Relaxed structures from a DFT study of Pd at the coincidence interface of Cu(111) with Si-terminated 3C-SiC(111)

They can include metastable forms and reference structures, such as a clean host or a free molecule. Learned potentials proposed many of the starting structures, and made any amorphous part.

A periodic cell (Cu107Pd), relaxed in r2SCAN:
108
Lattice="10.727 0 0 0 10.727 0 0 0 10.727" pbc="T T T"
Cu -0.001 0 0
Cu 3.575 0 0
Pd 7.151 0 0
Cu 1.788 1.789 0
Cu 5.332 1.818 0
Cu 8.969 1.819 0
Cu 0.007 3.583 0
Cu 3.567 3.583 0
Cu 7.151 3.575 0
Cu 1.787 5.363 0
Cu 5.362 5.363 0
Cu 8.94 5.363 0
Cu 0.007 7.144 0
Cu 3.567 7.143 0
Cu 7.151 7.151 0
Cu 1.787 8.938 0
Cu 5.333 8.908 0.001
Cu 8.969 8.909 0
Cu 1.788 0 1.789
Cu 5.332 0 1.818
Cu 8.968 0.001 1.818
Cu 0.007 1.792 1.792
Cu 3.567 1.792 1.792
Cu 7.149 1.818 1.818
Cu 1.787 3.578 1.791
Cu 5.358 3.583 1.792
Cu 8.943 3.583 1.793
Cu 0.002 5.363 1.791
Cu 3.572 5.363 1.791
Cu 7.151 5.363 1.79
Cu 1.787 7.149 1.791
Cu 5.359 7.143 1.793
Cu 8.943 7.144 1.793
Cu 0.007 8.935 1.793
Cu 3.567 8.934 1.792
Cu 7.15 8.909 1.819
Cu 0.007 0 3.583
Cu 3.568 0 3.584
Cu 7.15 0 3.575
Cu 1.787 1.79 3.578
Cu 5.359 1.792 3.584
Cu 8.942 1.792 3.583
Cu 0.001 3.578 3.578
Cu 3.573 3.577 3.578
Cu 7.151 3.583 3.584
Cu 1.787 5.363 3.578
Cu 5.36 5.363 3.579
Cu 8.941 5.363 3.579
Cu 0.001 7.149 3.578
Cu 3.573 7.149 3.578
Cu 7.151 7.143 3.584
Cu 1.787 8.936 3.579
Cu 5.359 8.934 3.584
Cu 8.943 8.935 3.583
Cu 1.787 0 5.364
Cu 5.363 -0.001 5.364
Cu 8.939 0 5.363
Cu 0.002 1.791 5.363
Cu 3.573 1.79 5.364
Cu 7.151 1.789 5.364
Cu 1.787 3.577 5.364
Cu 5.36 3.578 5.364
Cu 8.941 3.578 5.363
Cu 0.001 5.363 5.363
Cu 3.573 5.363 5.364
Cu 7.151 5.363 5.364
Cu 1.787 7.15 5.364
Cu 5.361 7.148 5.364
Cu 8.941 7.149 5.363
Cu 0.002 8.937 5.363
Cu 3.573 8.936 5.364
Cu 7.151 8.938 5.363
Cu 0.007 0 7.144
Cu 3.568 -0.001 7.144
Cu 1.787 1.79 7.148
Cu 5.359 1.792 7.144
Cu 8.943 1.792 7.143
Cu 0.002 3.578 7.149
Cu 3.573 3.578 7.149
Cu 7.151 3.583 7.143
Cu 1.787 5.363 7.149
Cu 5.36 5.363 7.149
Cu 8.941 5.364 7.148
Cu 0.002 7.149 7.149
Cu 3.573 7.149 7.149
Cu 7.151 7.144 7.143
Cu 1.787 8.936 7.149
Cu 5.359 8.935 7.144
Cu 8.943 8.935 7.143
Cu 7.151 -0.001 7.152
Cu 1.787 0 8.938
Cu 5.333 -0.001 8.909
Cu 8.969 0 8.909
Cu 0.007 1.792 8.935
Cu 3.567 1.792 8.934
Cu 7.151 1.818 8.908
Cu 1.788 3.578 8.936
Cu 5.359 3.583 8.934
Cu 8.943 3.584 8.934
Cu 0.003 5.363 8.936
Cu 3.573 5.363 8.936
Cu 7.151 5.364 8.938
Cu 1.788 7.148 8.937
Cu 5.359 7.144 8.934
Cu 8.943 7.143 8.935
Cu 0.007 8.934 8.935
Cu 3.567 8.935 8.935
Cu 7.152 8.908 8.909

A periodic cell (Cu108Pd), relaxed in r2SCAN:
109
Lattice="10.727 0 0 0 10.727 0 0 0 10.727" pbc="T T T"
Cu 0.071 7.192 0.071
Cu 3.502 7.19 0.071
Pd 1.788 0.042 1.787
Cu 5.429 0.121 1.787
Cu 8.871 0.119 1.786
Cu 7.15 1.831 1.786
Cu 3.608 1.874 1.786
Cu 10.691 1.872 1.786
Cu 1.785 3.637 1.786
Cu 5.452 3.559 1.786
Cu 8.847 3.557 1.786
Cu 3.84 5.264 1.786
Cu 10.454 5.263 1.784
Cu 7.151 5.406 1.786
Cu 1.782 6.111 1.788
Cu 5.395 7.197 1.786
Cu 8.905 7.198 1.786
Cu 1.79 8.208 1.786
Cu 7.148 9.001 1.787
Cu 3.842 9.11 1.788
Cu 10.462 9.108 1.787
Cu 0.071 7.19 3.502
Cu 3.502 7.191 3.501
Cu 3.626 0.085 3.626
Cu 7.151 0.052 3.602
Cu 10.673 0.084 3.627
Cu 5.388 1.842 3.604
Cu 8.913 1.842 3.604
Cu 1.785 1.874 3.608
Cu 3.609 3.602 3.611
Cu 7.15 3.625 3.607
Cu 10.691 3.604 3.609
Cu 5.397 5.416 3.614
Cu 8.902 5.415 3.615
Cu 7.15 7.202 3.583
Cu 5.397 8.987 3.614
Cu 8.904 8.986 3.613
Cu 1.788 5.264 3.844
Cu 1.785 9.108 3.841
Cu 5.384 0.048 5.384
Cu 8.915 0.048 5.385
Cu 1.786 0.12 5.428
Cu 3.603 1.842 5.388
Cu 7.15 1.84 5.383
Cu 10.696 1.842 5.388
Cu 5.381 3.63 5.382
Cu 8.919 3.63 5.383
Cu 3.615 5.416 5.399
Cu 7.15 5.428 5.381
Cu 10.686 5.415 5.399
Cu 1.786 7.197 5.395
Cu 5.352 7.202 5.353
Cu 8.947 7.202 5.353
Cu 3.613 8.987 5.396
Cu 7.15 8.977 5.38
Cu 10.687 8.986 5.398
Cu 1.786 3.558 5.453
Cu 7.15 0.042 7.15
Cu 3.601 0.052 7.149
Cu 5.382 1.84 7.149
Cu 3.607 3.625 7.15
Cu 7.15 3.635 7.15
Cu 5.381 5.428 7.15
Cu 3.583 7.202 7.15
Cu 7.15 7.203 7.15
Cu 1.786 9.001 7.149
Cu 5.379 8.977 7.149
Cu 10.699 0.052 7.15
Cu 1.786 1.831 7.15
Cu 8.918 1.838 7.15
Cu 10.693 3.625 7.15
Cu 1.787 5.406 7.15
Cu 8.918 5.429 7.15
Cu 10.717 7.202 7.15
Cu 8.92 8.976 7.15
Cu 1.786 3.558 8.848
Cu 5.384 0.048 8.915
Cu 8.916 0.048 8.916
Cu 1.787 0.119 8.871
Cu 3.604 1.841 8.911
Cu 7.15 1.838 8.917
Cu 10.696 1.841 8.912
Cu 5.382 3.63 8.917
Cu 8.918 3.63 8.917
Cu 3.614 5.416 8.901
Cu 7.15 5.428 8.918
Cu 10.685 5.416 8.902
Cu 1.786 7.198 8.904
Cu 5.352 7.202 8.947
Cu 8.948 7.203 8.947
Cu 3.613 8.986 8.902
Cu 7.15 8.977 8.92
Cu 10.687 8.986 8.902
Cu 1.786 5.266 10.456
Cu 1.787 9.107 10.459
Cu 3.627 0.083 10.673
Cu 7.149 0.052 10.698
Cu 10.675 0.083 10.674
Cu 5.387 1.842 10.695
Cu 8.912 1.841 10.695
Cu 1.788 1.872 10.692
Cu 3.609 3.603 10.689
Cu 7.15 3.625 10.692
Cu 10.69 3.601 10.689
Cu 5.397 5.415 10.685
Cu 8.902 5.415 10.684
Cu 7.15 7.202 10.716
Cu 5.397 8.986 10.687
Cu 8.903 8.987 10.688

A periodic cell (C36Cu90PdSi36), relaxed in r2SCAN with the first 31 atoms held:
163
Lattice="8.8487 2.1895 0 -6.3205 6.5684 0 0 0 24.6907" pbc="T T T"
Si -6.311 6.565 21.035
Si -2.102 2.193 21.056
Si 0.854 2.906 21.062
Si 3.801 3.646 21.059
Si -4.214 4.379 21.062
Si -1.255 5.106 21.078
Si 1.691 5.828 21.056
Si -3.354 7.295 21.056
Si -0.404 8.031 21.062
C 4.23 1.941 21.624
C 2.111 4.128 21.624
C 5.064 4.869 21.624
C 1.278 1.195 21.674
C 7.186 2.686 21.674
C -0.829 3.401 21.689
C -2.945 5.589 21.689
C 0.008 6.327 21.689
C 2.941 7.057 21.674
Cu 1.317 2.078 23.549
Cu -1.25 2.238 23.498
Cu 6.401 2.279 23.549
Cu -0.014 4.308 23.487
Cu -2.566 4.429 23.487
Cu -3.741 6.535 23.498
Cu 1.226 6.544 23.498
Cu -6.311 6.565 23.499
Cu -1.185 6.579 23.487
Cu 3.686 6.581 23.549
Cu 3.895 2.175 23.578
Cu 2.481 4.3 23.578
Cu 5.029 4.463 23.578
Cu -0.007 1.453 0.899
Cu 2.558 1.459 0.908
Cu 5.1 1.457 0.901
Cu 1.257 3.619 0.901
Cu 3.802 3.648 0.916
Cu -1.278 3.651 0.875
Cu 6.32 3.664 0.908
Cu 0.018 5.814 0.875
Cu 2.529 5.82 0.907
Cu -5.042 5.855 0.899
Cu -2.503 5.855 0.875
Cu 5.05 5.867 0.901
Cu 1.287 8.015 0.899
Cu -1.249 5.108 2.95
Cu 1.28 0.733 2.96
Cu -2.521 2.929 2.96
Cu 0.003 2.916 2.957
Cu 2.542 2.914 2.969
Cu 5.076 2.919 2.968
Cu 7.597 2.919 2.959
Cu -3.775 5.122 2.956
Cu 1.275 5.098 2.96
Cu 3.804 5.112 2.969
Cu -2.5 7.299 2.959
Cu 0.025 7.289 2.956
Cu 2.546 7.298 2.96
Cu -1.256 2.194 5.018
Cu 1.28 2.188 5.017
Cu 3.819 2.189 5.019
Cu 6.342 2.187 5.017
Cu -2.512 4.385 5.027
Cu 0.014 4.373 5.028
Cu 2.545 4.369 5.021
Cu 5.069 4.383 5.02
Cu -6.301 6.568 5.01
Cu -3.764 6.574 5.016
Cu -1.237 6.566 5.026
Cu 1.286 6.557 5.018
Cu 3.812 6.569 5.016
Cu 0.014 1.46 7.056
Cu 2.57 1.468 7.068
Cu 5.092 1.464 7.09
Cu 1.285 3.632 7.091
Cu 3.815 3.645 7.095
Cu -1.252 3.651 7.098
Cu 6.324 3.658 7.071
Cu -5.027 5.841 7.054
Cu -2.497 5.845 7.096
Cu 0.027 5.826 7.097
Cu 2.551 5.813 7.069
Cu 5.068 5.844 7.091
Cu 1.289 8.017 7.056
Cu 1.317 0.753 9.064
Cu 0.003 2.903 9.144
Cu 7.576 2.926 9.066
Cu -3.763 5.135 9.142
Cu 0.052 7.282 9.143
Cu 2.566 7.26 9.064
Cu -2.536 2.937 9.154
Cu 2.568 2.914 9.17
Cu 5.079 2.93 9.17
Cu -1.235 5.107 9.179
Cu 1.293 5.065 9.152
Cu 3.812 5.096 9.169
Cu -2.465 7.318 9.152
Pd -6.293 6.568 11.145
Cu 6.312 2.131 11.212
Cu -1.329 2.186 11.185
Cu 1.261 2.249 11.212
Cu 1.344 6.488 11.18
Cu 3.892 6.566 11.207
Cu -3.721 6.652 11.181
Cu -2.499 4.413 11.27
Cu 0.005 4.36 11.273
Cu 2.569 4.373 11.348
Cu -1.206 6.555 11.271
Cu 3.821 2.199 11.354
Cu 5.078 4.374 11.354
Si 6.749 4.363 13.45
Si -1.255 5.106 13.429
Si 1.708 5.84 13.45
Si 2.948 0.738 13.45
Si 0.845 2.939 13.453
Si 3.802 3.648 13.472
Si -4.183 4.373 13.453
Si -6.311 6.566 13.473
Si -0.427 8.009 13.453
C 1.267 1.228 14.11
C 4.218 1.942 14.118
C 7.164 2.661 14.11
C -0.843 3.404 14.107
C 2.117 4.14 14.119
C 5.071 4.86 14.119
C -2.935 5.601 14.107
C 0.013 6.314 14.107
C 2.973 7.052 14.11
Si 1.271 1.221 16.005
Si 4.219 1.944 16.016
Si 7.167 2.668 16.004
Si -0.837 3.403 16.005
Si 2.118 4.136 16.016
Si 5.067 4.86 16.016
Si -2.939 5.596 16.005
Si 0.011 6.32 16.005
Si 2.965 7.051 16.004
C -0.417 1.699 16.627
C 2.535 2.431 16.638
C 5.487 3.158 16.638
C -2.52 3.893 16.636
C 0.428 4.617 16.637
C 3.382 5.351 16.638
C -4.625 6.084 16.627
C -1.673 6.809 16.637
C 1.276 7.536 16.627
Si -0.414 1.701 18.521
Si 2.538 2.429 18.533
Si 5.487 3.161 18.533
Si -2.521 3.893 18.536
Si 0.428 4.616 18.536
Si 3.379 5.349 18.533
Si -4.625 6.08 18.521
Si -1.673 6.809 18.536
Si 1.273 7.537 18.521
C 3.801 3.646 19.147
C -6.311 6.565 19.142
C -2.093 2.189 19.152
C 0.848 2.909 19.154
C -4.209 4.383 19.154
C -1.255 5.106 19.169
C 1.69 5.838 19.152
C -3.362 7.29 19.152
C -0.404 8.026 19.154

A periodic cell (C36Cu90PdSi36), relaxed in r2SCAN with the first 31 atoms held:
163
Lattice="8.8487 2.1895 0 -6.3205 6.5684 0 0 0 24.6907" pbc="T T T"
Si -6.311 6.565 21.035
Si -2.102 2.193 21.056
Si 0.854 2.906 21.062
Si 3.801 3.646 21.059
Si -4.214 4.379 21.062
Si -1.255 5.106 21.078
Si 1.691 5.828 21.056
Si -3.354 7.295 21.056
Si -0.404 8.031 21.062
C 4.23 1.941 21.624
C 2.111 4.128 21.624
C 5.064 4.869 21.624
C 1.278 1.195 21.674
C 7.186 2.686 21.674
C -0.829 3.401 21.689
C -2.945 5.589 21.689
C 0.008 6.327 21.689
C 2.941 7.057 21.674
Cu 1.317 2.078 23.549
Cu -1.25 2.238 23.498
Cu 6.401 2.279 23.549
Cu -0.014 4.308 23.487
Cu -2.566 4.429 23.487
Cu -3.741 6.535 23.498
Cu 1.226 6.544 23.498
Cu -6.311 6.565 23.499
Cu -1.185 6.579 23.487
Cu 3.686 6.581 23.549
Cu 3.895 2.175 23.578
Cu 2.481 4.3 23.578
Cu 5.029 4.463 23.578
Cu 0.002 1.447 0.902
Cu 2.566 1.453 0.908
Cu 5.109 1.451 0.902
Cu -1.269 3.645 0.877
Cu 1.266 3.612 0.903
Cu 3.811 3.642 0.918
Cu 6.329 3.658 0.91
Cu -5.033 5.849 0.9
Cu -2.493 5.85 0.876
Cu 0.028 5.808 0.877
Cu 2.539 5.814 0.91
Cu 5.061 5.861 0.903
Cu 1.297 8.008 0.901
Cu 1.297 0.721 2.964
Cu -2.503 2.915 2.964
Cu 0.019 2.904 2.961
Cu 2.56 2.903 2.973
Cu 5.093 2.906 2.971
Cu 7.615 2.905 2.964
Cu -3.756 5.11 2.959
Cu -1.231 5.095 2.952
Cu 1.295 5.086 2.961
Cu 3.824 5.101 2.974
Cu -2.483 7.288 2.959
Cu 0.044 7.276 2.958
Cu 2.564 7.286 2.964
Cu -1.23 2.173 5.025
Cu 1.305 2.172 5.024
Cu 3.842 2.171 5.026
Cu 6.366 2.166 5.024
Cu -2.485 4.367 5.026
Cu 0.045 4.356 5.03
Cu 2.575 4.353 5.027
Cu 5.097 4.361 5.027
Cu 1.315 6.539 5.023
Cu -6.275 6.551 5.019
Cu -3.738 6.56 5.02
Cu -1.211 6.55 5.026
Cu 3.841 6.554 5.022
Cu 0.052 1.437 7.066
Cu 2.595 1.444 7.088
Cu 5.117 1.44 7.101
Cu -1.213 3.626 7.089
Cu 1.329 3.614 7.1
Cu 3.851 3.619 7.107
Cu 6.366 3.625 7.088
Cu -4.992 5.822 7.063
Cu -2.463 5.823 7.092
Cu 0.062 5.808 7.091
Cu 2.593 5.8 7.081
Cu 5.108 5.812 7.09
Cu 1.323 7.995 7.065
Cu 1.337 0.712 9.106
Cu -2.473 2.902 9.15
Cu 0.056 2.882 9.137
Cu 7.649 2.887 9.104
Cu -3.721 5.087 9.126
Cu 1.332 5.06 9.148
Cu 0.083 7.264 9.141
Cu 2.61 7.262 9.098
Cu 2.608 2.888 9.19
Cu 5.135 2.902 9.184
Cu -1.189 5.073 9.163
Cu 3.857 5.069 9.172
Cu -2.441 7.267 9.161
Cu -6.249 6.539 11.115
Cu -1.229 2.138 11.194
Cu 6.446 2.101 11.219
Cu 1.268 2.193 11.215
Cu -3.757 6.543 11.181
Cu 1.392 6.511 11.171
Cu 3.916 6.562 11.189
Cu 0.06 4.329 11.27
Cu -2.445 4.375 11.259
Cu 2.595 4.407 11.32
Cu 5.175 4.391 11.326
Cu -1.149 6.48 11.252
Pd 3.871 2.151 11.459
Si 0.002 0.002 13.438
Si -2.101 2.185 13.441
Si 0.826 2.943 13.443
Si -4.194 4.384 13.44
Si -1.261 5.108 13.425
Si 1.702 5.845 13.44
Si 2.943 0.754 13.463
Si 3.793 3.638 13.484
Si -0.434 8.016 13.464
C 1.256 1.233 14.1
C 7.161 2.67 14.099
C -0.853 3.412 14.114
C 2.107 4.141 14.108
C 5.061 4.864 14.102
C -2.942 5.609 14.1
C 0.006 6.318 14.102
C 2.963 7.06 14.101
C 4.219 1.942 14.154
Si 1.264 1.224 15.998
Si 4.217 1.946 16.038
Si 7.164 2.673 15.998
Si -0.843 3.408 16.005
Si 2.111 4.139 16.01
Si 5.062 4.864 16.008
Si -2.944 5.602 16.001
Si 0.005 6.323 16.003
Si 2.958 7.057 15.995
C -0.422 1.703 16.624
C 2.528 2.435 16.637
C 5.486 3.164 16.638
C -2.527 3.897 16.632
C 0.424 4.621 16.635
C 3.377 5.355 16.63
C -4.631 6.088 16.622
C -1.677 6.808 16.642
C 1.271 7.54 16.623
Si -0.417 1.702 18.52
Si 2.533 2.431 18.533
Si 5.486 3.164 18.534
Si -2.525 3.895 18.534
Si 0.426 4.618 18.535
Si 3.376 5.352 18.529
Si -4.628 6.082 18.518
Si -1.675 6.809 18.539
Si 1.271 7.539 18.518
C 3.798 3.648 19.145
C 1.688 5.841 19.15
C -6.314 6.567 19.14
C -2.095 2.192 19.151
C 0.845 2.911 19.154
C -4.213 4.385 19.152
C -1.258 5.106 19.169
C -3.365 7.292 19.151
C -0.407 8.028 19.154

A periodic cell (C36Cu90PdSi36), relaxed in r2SCAN with the first 31 atoms held:
163
Lattice="8.8487 2.1895 0 -6.3205 6.5684 0 0 0 24.6907" pbc="T T T"
Si -6.311 6.565 21.035
Si -2.102 2.193 21.056
Si 0.854 2.906 21.062
Si 3.801 3.646 21.059
Si -4.214 4.379 21.062
Si -1.255 5.106 21.078
Si 1.691 5.828 21.056
Si -3.354 7.295 21.056
Si -0.404 8.031 21.062
C 4.23 1.941 21.624
C 2.111 4.128 21.624
C 5.064 4.869 21.624
C 1.278 1.195 21.674
C 7.186 2.686 21.674
C -0.829 3.401 21.689
C -2.945 5.589 21.689
C 0.008 6.327 21.689
C 2.941 7.057 21.674
Cu 1.317 2.078 23.549
Cu -1.25 2.238 23.498
Cu 6.401 2.279 23.549
Cu -0.014 4.308 23.487
Cu -2.566 4.429 23.487
Cu -3.741 6.535 23.498
Cu 1.226 6.544 23.498
Cu -6.311 6.565 23.499
Cu -1.185 6.579 23.487
Cu 3.686 6.581 23.549
Cu 3.895 2.175 23.578
Cu 2.481 4.3 23.578
Cu 5.029 4.463 23.578
Cu -0.01 1.457 0.899
Cu 2.556 1.463 0.908
Cu 5.098 1.461 0.903
Cu 1.254 3.623 0.901
Cu -1.28 3.655 0.876
Cu 3.8 3.651 0.917
Cu 6.317 3.668 0.909
Cu 0.016 5.818 0.875
Cu 2.527 5.825 0.909
Cu -5.045 5.859 0.9
Cu -2.505 5.859 0.875
Cu 5.048 5.871 0.901
Cu 1.285 8.018 0.9
Cu -1.254 5.116 2.947
Cu 1.274 0.742 2.96
Cu -2.526 2.936 2.96
Cu -0.003 2.924 2.958
Cu 2.538 2.922 2.971
Cu 5.072 2.926 2.971
Cu 7.592 2.926 2.962
Cu -3.779 5.13 2.958
Cu 1.272 5.106 2.96
Cu 3.802 5.119 2.969
Cu -2.506 7.306 2.961
Cu 0.021 7.297 2.958
Cu 2.541 7.307 2.963
Cu 0.011 0.014 5.015
Cu -1.263 2.205 5.02
Cu 1.271 2.202 5.019
Cu 3.81 2.2 5.023
Cu 6.335 2.197 5.024
Cu -2.516 4.396 5.023
Cu 0.008 4.387 5.025
Cu 2.54 4.382 5.023
Cu 5.065 4.391 5.025
Cu -3.775 6.587 5.016
Cu -1.243 6.577 5.027
Cu 1.281 6.568 5.023
Cu 3.804 6.578 5.013
Cu 0.005 1.477 7.065
Cu 2.549 1.482 7.076
Cu 5.078 1.478 7.095
Cu -1.26 3.668 7.094
Cu 1.277 3.656 7.09
Cu 3.81 3.66 7.098
Cu 6.326 3.665 7.083
Cu -5.04 5.848 7.05
Cu 0.018 5.844 7.097
Cu 2.545 5.833 7.08
Cu -2.513 5.864 7.088
Cu 5.063 5.855 7.083
Cu 1.282 8.034 7.065
Cu 1.283 0.73 9.075
Cu -0.015 2.94 9.13
Cu 7.596 2.93 9.108
Cu -2.543 2.95 9.147
Cu -3.774 5.139 9.13
Cu 0.034 7.307 9.142
Cu 2.554 7.296 9.1
Cu 2.564 2.938 9.153
Cu 5.082 2.949 9.176
Cu -1.261 5.143 9.162
Cu 1.281 5.099 9.159
Cu 3.805 5.119 9.165
Cu -2.495 7.341 9.156
Cu 2.535 8.734 11.12
Cu -1.342 2.186 11.179
Cu 6.347 2.154 11.213
Cu -0.041 4.442 11.25
Cu -3.746 6.615 11.181
Cu 1.338 6.554 11.187
Cu 3.869 6.608 11.205
Pd 1.227 2.226 11.27
Cu 3.849 2.223 11.347
Cu -2.514 4.429 11.266
Cu 2.571 4.439 11.335
Cu -1.225 6.597 11.265
Cu 5.076 4.399 11.354
Si -4.18 4.375 13.449
Si 6.75 4.363 13.446
Si -1.249 5.106 13.426
Si 1.709 5.841 13.444
Si -0.424 8.006 13.445
Si 2.946 0.736 13.453
Si 0.852 2.917 13.486
Si 3.805 3.652 13.464
Si -6.308 6.56 13.454
C 1.268 1.209 14.132
C 4.218 1.943 14.108
C 7.168 2.661 14.099
C -0.837 3.402 14.106
C 2.117 4.138 14.114
C 5.074 4.862 14.115
C -2.929 5.6 14.107
C 0.015 6.314 14.108
C 2.976 7.049 14.106
Si 1.273 1.21 16.016
Si 4.221 1.943 16.011
Si 7.171 2.667 15.998
Si -0.835 3.402 16.006
Si 2.119 4.136 16.015
Si 5.07 4.86 16.012
Si -2.935 5.595 16.005
Si 0.012 6.319 16.003
Si 2.968 7.05 16.001
C -0.416 1.697 16.628
C 2.537 2.43 16.636
C 5.489 3.156 16.632
C -2.517 3.892 16.636
C 0.43 4.617 16.636
C 3.384 5.35 16.635
C -4.621 6.077 16.633
C -1.671 6.809 16.635
C 1.279 7.535 16.624
Si -0.414 1.699 18.522
Si 2.539 2.428 18.533
Si 5.489 3.159 18.53
Si -2.52 3.892 18.536
Si 0.43 4.615 18.535
Si 3.38 5.348 18.532
Si -4.623 6.077 18.524
Si -1.672 6.809 18.535
Si 1.275 7.537 18.52
C 3.802 3.645 19.145
C -6.31 6.564 19.142
C -2.093 2.188 19.151
C 0.849 2.908 19.154
C -4.208 4.38 19.155
C -1.254 5.106 19.168
C 1.691 5.838 19.151
C -3.361 7.289 19.152
C -0.403 8.025 19.153

A periodic cell (C36Cu90PdSi36), relaxed in r2SCAN with the first 31 atoms held:
163
Lattice="8.8487 2.1895 0 -6.3205 6.5684 0 0 0 24.6907" pbc="T T T"
Si -6.311 6.565 21.035
Si -2.102 2.193 21.056
Si 0.854 2.906 21.062
Si 3.801 3.646 21.059
Si -4.214 4.379 21.062
Si -1.255 5.106 21.078
Si 1.691 5.828 21.056
Si -3.354 7.295 21.056
Si -0.404 8.031 21.062
C 4.23 1.941 21.624
C 2.111 4.128 21.624
C 5.064 4.869 21.624
C 1.278 1.195 21.674
C 7.186 2.686 21.674
C -0.829 3.401 21.689
C -2.945 5.589 21.689
C 0.008 6.327 21.689
C 2.941 7.057 21.674
Cu 1.317 2.078 23.549
Cu -1.25 2.238 23.498
Cu 6.401 2.279 23.549
Cu -0.014 4.308 23.487
Cu -2.566 4.429 23.487
Cu -3.741 6.535 23.498
Cu 1.226 6.544 23.498
Cu -6.311 6.565 23.499
Cu -1.185 6.579 23.487
Cu 3.686 6.581 23.549
Cu 3.895 2.175 23.578
Cu 2.481 4.3 23.578
Cu 5.029 4.463 23.578
Cu 0 1.456 0.901
Cu 2.565 1.462 0.908
Cu 5.107 1.46 0.903
Cu 1.263 3.621 0.903
Cu -1.271 3.654 0.877
Cu 3.809 3.651 0.918
Cu 6.327 3.667 0.909
Cu 0.025 5.817 0.876
Cu 2.536 5.823 0.91
Cu -5.035 5.858 0.9
Cu -2.495 5.858 0.875
Cu 5.057 5.87 0.903
Cu 1.295 8.018 0.901
Cu -1.235 5.114 2.95
Cu 1.294 0.739 2.964
Cu -2.509 2.933 2.963
Cu 0.015 2.922 2.961
Cu 2.556 2.92 2.973
Cu 5.09 2.925 2.973
Cu 7.61 2.925 2.964
Cu -3.76 5.128 2.958
Cu 1.29 5.104 2.963
Cu 3.818 5.117 2.971
Cu -2.487 7.305 2.96
Cu 0.04 7.295 2.958
Cu 2.561 7.305 2.964
Cu 0.039 0.011 5.016
Cu -1.237 2.203 5.027
Cu 1.297 2.199 5.023
Cu 3.837 2.197 5.026
Cu 6.363 2.195 5.023
Cu -2.487 4.393 5.027
Cu 0.035 4.383 5.031
Cu 2.566 4.378 5.027
Cu 5.09 4.389 5.028
Cu -3.744 6.583 5.018
Cu -1.215 6.576 5.027
Cu 1.307 6.566 5.022
Cu 3.835 6.578 5.016
Cu 0.038 1.472 7.069
Cu 2.583 1.478 7.077
Cu 5.115 1.476 7.094
Cu 1.313 3.65 7.098
Cu -1.221 3.663 7.11
Cu 3.842 3.655 7.103
Cu 6.356 3.662 7.087
Cu 0.054 5.841 7.102
Cu 2.584 5.834 7.074
Cu -5.002 5.852 7.053
Cu -2.469 5.858 7.092
Cu 5.103 5.851 7.089
Cu 1.317 8.03 7.064
Cu 1.326 0.742 9.092
Cu 7.63 2.927 9.108
Cu -3.732 5.14 9.124
Cu 1.341 5.103 9.147
Cu -2.451 7.336 9.146
Cu 0.078 7.308 9.14
Cu 2.6 7.302 9.093
Cu -2.489 2.939 9.161
Cu 0.052 2.91 9.151
Cu 2.595 2.927 9.173
Cu 5.114 2.941 9.187
Cu -1.212 5.132 9.179
Cu 3.857 5.117 9.161
Cu -6.256 6.578 11.11
Cu -1.261 2.162 11.204
Cu 1.325 2.165 11.207
Cu 6.395 2.165 11.23
Cu -3.715 6.638 11.169
Cu 1.409 6.582 11.178
Cu 3.908 6.61 11.188
Cu -2.507 4.43 11.255
Cu 2.661 4.388 11.306
Cu -1.184 6.628 11.251
Cu 3.864 2.206 11.358
Pd 0.069 4.381 11.389
Cu 5.135 4.388 11.359
Si 2.943 0.737 13.44
Si -4.188 4.373 13.444
Si -1.237 5.088 13.442
Si 1.687 5.832 13.439
Si 2.526 8.753 13.438
Si 0.821 2.955 13.451
Si 3.791 3.649 13.467
Si 6.743 4.354 13.464
Si -0.434 8.004 13.456
C 1.256 1.23 14.087
C 4.21 1.942 14.113
C 7.16 2.653 14.109
C -0.86 3.39 14.142
C 2.109 4.138 14.118
C 5.062 4.86 14.113
C -2.932 5.598 14.091
C 0.006 6.316 14.121
C 2.963 7.05 14.091
Si 1.264 1.22 15.991
Si 4.214 1.943 16.012
Si 7.166 2.664 16.003
Si -0.845 3.397 16.023
Si 2.112 4.135 16.014
Si 5.062 4.86 16.013
Si -2.94 5.594 15.997
Si 0.006 6.319 16.012
Si 2.959 7.05 15.992
C -0.419 1.693 16.631
C 2.529 2.429 16.632
C 5.483 3.156 16.633
C -2.528 3.893 16.641
C 0.423 4.615 16.641
C 3.377 5.352 16.633
C -4.628 6.083 16.614
C -1.679 6.808 16.636
C 1.274 7.533 16.628
Si -0.415 1.697 18.523
Si 2.534 2.427 18.53
Si 5.485 3.16 18.531
Si -2.526 3.893 18.538
Si 0.426 4.615 18.538
Si 3.376 5.349 18.53
Si -4.627 6.08 18.515
Si -1.676 6.808 18.535
Si 1.272 7.536 18.521
C 3.798 3.646 19.144
C -6.312 6.563 19.142
C -2.095 2.188 19.151
C 0.846 2.907 19.155
C -4.213 4.383 19.154
C -1.258 5.105 19.17
C 1.688 5.838 19.152
C -3.365 7.289 19.15
C -0.406 8.025 19.153
